Relaxed structures: P42/mnm TaO2(110) on P4mm PbTiO3(100)

4 cells of TaO2(110) on 5 of PbTiO3(100), with [001] along [011]; the film is strained by +3.6% and −2.7% in the plane and +0.3% along its normal. The learned potential PET-MAD placed the film on the substrate, for up to three pairs of terminations. DFT then relaxed up to 6 Å on each side of the interface, with the rest of the substrate held and the rest of the film rigid, and the same atoms of each slab alone.

The interface (139 O, 25 Pb, 32 Ta and 25 Ti atoms), relaxed in r2SCAN+rVV10:
221
Lattice="3.8953 4.1329 0 -11.686 8.2659 0 0 0 46.08" pbc="T T F"
O -1.95 2.581 6.787
O 1.945 2.581 6.787
Pb -3.886 3.959 6.799
Pb 0.01 3.959 6.799
O -5.845 6.714 6.787
O -1.95 6.714 6.787
Pb -7.781 8.092 6.799
Pb -3.886 8.092 6.799
O -5.845 10.847 6.787
Pb -7.781 12.225 6.799
Ti -1.944 2.214 8.635
Ti 1.951 2.214 8.635
O -5.849 4.572 8.648
O -1.954 4.572 8.648
O 1.941 4.572 8.648
Ti -5.839 6.347 8.635
Ti -1.944 6.347 8.635
O -9.745 8.704 8.648
O -5.849 8.704 8.648
Ti -5.839 10.479 8.635
O -0.002 2.579 8.667
O -7.793 6.712 8.667
O -3.898 6.712 8.667
O -0.002 6.712 8.667
O -7.793 10.844 8.667
O -1.951 2.558 10.639
O 1.944 2.558 10.639
O -5.847 6.691 10.639
O -1.951 6.691 10.639
O -5.847 10.824 10.639
Pb -3.887 4.118 10.663
Pb 0.008 4.118 10.663
Pb -7.783 8.251 10.663
Pb -3.888 8.251 10.663
Pb -7.783 12.384 10.663
Ti -1.948 2.231 12.573
Ti 1.948 2.231 12.573
O 0 2.543 12.573
O -5.843 4.576 12.573
O -1.948 4.576 12.573
O 1.948 4.576 12.573
Ti -5.843 6.364 12.573
Ti -1.948 6.364 12.573
O -7.791 6.676 12.573
O -3.895 6.676 12.573
O 0 6.676 12.573
O -9.738 8.709 12.573
O -5.843 8.709 12.573
Ti -5.843 10.496 12.573
O -7.791 10.808 12.573
Pb 0 0.016 14.521
O -1.948 2.542 14.521
O 1.948 2.542 14.521
Pb -3.895 4.149 14.521
Pb 0 4.149 14.521
O -5.843 6.676 14.521
O -1.948 6.676 14.521
Pb -7.791 8.282 14.521
Pb -3.895 8.282 14.521
O -5.843 10.808 14.521
Ti -1.948 2.231 16.468
Ti 1.948 2.231 16.468
O 0 2.543 16.468
O -5.843 4.576 16.468
O -1.948 4.576 16.468
O 1.948 4.576 16.468
Ti -5.843 6.364 16.468
Ti -1.948 6.364 16.468
O -7.791 6.676 16.468
O -3.895 6.676 16.468
O 0 6.676 16.468
O -9.738 8.709 16.468
O -5.843 8.709 16.468
Ti -5.843 10.496 16.468
O -7.791 10.808 16.468
Pb 0 0.016 18.416
O -1.948 2.542 18.416
O 1.948 2.542 18.416
Pb -3.895 4.149 18.416
Pb 0 4.149 18.416
O -5.843 6.676 18.416
O -1.948 6.676 18.416
Pb -7.791 8.282 18.416
Pb -3.895 8.282 18.416
O -5.843 10.808 18.416
Ti 1.933 2.25 20.343
O -0.006 2.612 20.332
Ti -5.852 6.328 20.343
O -7.783 6.641 20.307
O -3.871 6.621 20.284
O -5.834 8.687 20.296
Ti -5.854 10.465 20.325
Ti -1.937 2.251 20.42
O -5.806 4.502 20.379
O 1.956 4.599 20.379
Ti -2.009 6.454 20.404
O -9.819 8.739 20.403
O -7.828 10.789 20.406
O -1.944 4.623 20.587
O 0.025 6.697 20.584
Pb 0.017 0.113 22.243
Pb -0.062 4.283 22.18
Pb -4.06 4.377 22.241
O -5.709 6.691 22.152
Pb -7.641 8.172 22.207
O -5.773 10.726 22.204
O 1.747 2.563 22.401
Pb -4.041 8.326 22.434
O -1.627 2.316 22.485
O -2.196 6.775 22.501
O -1.996 4.483 23.937
O -0.005 6.538 23.916
O -9.837 8.509 24.049
O -7.781 6.631 24.112
Ti -9.505 10.264 24.113
O -7.763 10.665 24.057
Ti -5.853 10.655 24.128
O -5.801 8.69 24.158
Ti -2.126 2.618 24.329
Ti -1.804 6.281 24.349
Ti -6.533 7.381 25.192
O -1.071 1.372 25.341
O -2.868 7.534 25.337
O 1.358 2.894 25.476
O -5.329 6.033 25.527
O -5.789 10.75 26.001
O -2.787 3.35 26.093
O -1.056 5.623 26.091
O -7.774 8.531 26.125
O -5.426 8.112 27.135
Ta -0.594 0.862 27.161
Ta -3.331 8.088 27.151
O -7.45 6.063 27.27
O -8.115 11.169 27.316
Ta 1.489 3.018 27.409
O -10.195 9.091 27.398
Ta -6.745 9.712 27.443
O -0.565 3.017 27.501
Ta -1.938 4.484 27.502
Ta -5.379 5.862 27.454
O -3.325 5.911 27.515
Ta 0.031 6.538 27.471
Ta -8.916 7.614 27.541
O -5.188 3.864 27.614
O 1.264 5.014 27.596
O -2.884 3.399 28.943
O -0.982 5.558 28.942
O -7.725 8.661 28.881
O -5.805 10.476 28.99
O -3.428 8.08 29.249
O -0.54 0.902 29.259
O 1.521 2.848 29.413
O -5.443 6.14 29.428
Ta 0.389 1.827 30.831
Ta -6.355 4.89 30.845
O -0.789 3.441 30.904
O -4.934 3.495 30.892
Ta -2.856 3.548 30.917
Ta 2.474 4.013 30.851
Ta -1.031 5.461 30.911
O 1.06 5.489 30.913
O -3.099 5.597 30.893
O -7.608 6.5 30.933
Ta -4.399 7.211 30.852
Ta -7.83 8.559 30.874
O -9.853 8.748 30.901
O -7.861 10.736 30.901
Ta -5.76 10.81 30.921
O -5.755 8.623 30.972
O -0.488 0.869 32.398
O 1.46 2.935 32.398
O -5.357 6.035 32.398
O -3.409 8.101 32.398
O -2.92 3.452 32.891
O -0.973 5.518 32.891
O -7.789 8.618 32.891
O -5.842 10.685 32.891
Ta -1.95 4.488 34.344
Ta -0.003 6.554 34.344
Ta -8.767 7.587 34.344
Ta -6.819 9.654 34.344
Ta -0.488 0.872 34.421
Ta 1.459 2.938 34.421
Ta -5.358 6.038 34.421
Ta -3.41 8.105 34.421
O -0.609 2.982 34.476
O -5.238 3.929 34.465
O 1.338 5.048 34.476
O -3.29 5.995 34.465
O -7.426 6.081 34.476
O -5.479 8.148 34.476
O -10.107 9.095 34.465
O -8.159 11.161 34.465
O -2.927 3.458 35.891
O -0.979 5.524 35.891
O -7.796 8.624 35.891
O -5.848 10.691 35.891
O -0.478 0.861 36.562
O 1.469 2.928 36.562
O -5.347 6.027 36.562
O -3.4 8.094 36.562
Ta -2.912 3.445 37.736
Ta -0.964 5.511 37.736
Ta -7.781 8.611 37.736
Ta -5.834 10.677 37.736
Ta 0.498 1.889 38.05
Ta 2.446 3.955 38.05
Ta -6.319 4.988 38.05
Ta -4.371 7.055 38.05
O -0.929 3.45 38.162
O -2.949 5.501 38.175
O 1.019 5.517 38.162
O -7.745 6.55 38.162
O -1.002 7.568 38.175
O -9.766 8.601 38.175
O -5.798 8.617 38.162
O -7.818 10.667 38.175
O -0.487 0.868 39.312
O 1.46 2.934 39.312
O -5.357 6.034 39.312
O -3.409 8.1 39.312

The strained slab of P42/mnm TaO2(110) alone (64 O and 32 Ta atoms), relaxed in r2SCAN+rVV10:
96
Lattice="3.8953 4.1329 0 -11.686 8.2659 0 0 0 26.88" pbc="T T F"
O -7.839 8.634 6.85
O -5.887 10.675 6.846
O -2.99 3.445 6.85
O -0.95 5.53 6.855
O -0.607 2.944 7.918
O -10.214 9.145 7.876
Ta -2.079 4.6 8.023
O 1.408 4.943 8.027
O -3.398 6.074 7.987
O -8.298 11.27 7.997
Ta -8.846 7.607 8.089
O -5.447 8.111 8.056
Ta -6.788 9.573 8.089
O -7.49 6.188 8.187
Ta 0.047 6.502 8.175
Ta -3.333 8.233 8.233
Ta 1.368 2.871 8.297
O -5.212 3.821 8.256
Ta -5.467 5.943 8.326
Ta -0.477 0.935 8.401
O -2.829 3.455 9.566
O -1.006 5.427 9.561
O -7.89 8.707 9.557
O -5.961 10.723 9.564
O -3.462 8.149 10.143
O -0.528 0.86 10.243
O 1.444 2.932 10.151
O -5.393 5.991 10.228
O 1.114 5.426 11.646
O -3.046 5.559 11.639
O -7.661 6.518 11.607
O -1.137 7.686 11.623
O -5.801 8.593 11.628
O -9.956 8.703 11.644
Ta 0.444 2.018 11.733
Ta -3.014 3.369 11.652
O -0.916 3.452 11.667
Ta 2.396 3.859 11.738
Ta -6.434 4.942 11.71
Ta -0.942 5.604 11.651
Ta -4.383 7.109 11.688
Ta -7.897 8.55 11.667
O -7.902 10.7 11.666
Ta -5.819 10.773 11.667
O -0.53 0.867 13.2
O 1.418 2.933 13.2
O -5.399 6.033 13.2
O -3.451 8.099 13.2
O -2.962 3.45 13.693
O -1.015 5.516 13.693
O -7.832 8.616 13.693
O -5.884 10.682 13.693
Ta -1.992 4.486 15.146
Ta -0.045 6.552 15.146
Ta -8.809 7.585 15.146
Ta -6.861 9.652 15.146
Ta -0.53 0.87 15.223
Ta 1.417 2.936 15.223
Ta -5.399 6.036 15.223
Ta -3.452 8.102 15.223
O -0.651 2.979 15.278
O -5.28 3.926 15.267
O 1.296 5.046 15.278
O -3.332 5.993 15.267
O -7.468 6.079 15.278
O -5.521 8.146 15.278
O -10.149 9.093 15.267
O -8.201 11.159 15.267
O -2.969 3.456 16.693
O -1.021 5.522 16.693
O -7.838 8.622 16.693
O -5.89 10.688 16.693
O -0.52 0.859 17.364
O 1.427 2.925 17.364
O -5.389 6.025 17.364
O -3.442 8.091 17.364
Ta -2.954 3.442 18.538
Ta -1.006 5.509 18.538
Ta -7.823 8.609 18.538
Ta -5.876 10.675 18.538
Ta 0.456 1.887 18.852
Ta 2.404 3.953 18.852
Ta -6.361 4.986 18.852
Ta -4.413 7.053 18.852
O -0.971 3.448 18.963
O -2.991 5.499 18.977
O 0.977 5.515 18.963
O -7.787 6.548 18.963
O -1.044 7.565 18.977
O -9.808 8.598 18.977
O -5.84 8.614 18.963
O -7.86 10.665 18.977
O -0.529 0.865 20.113
O 1.418 2.932 20.113
O -5.399 6.031 20.113
O -3.451 8.098 20.113
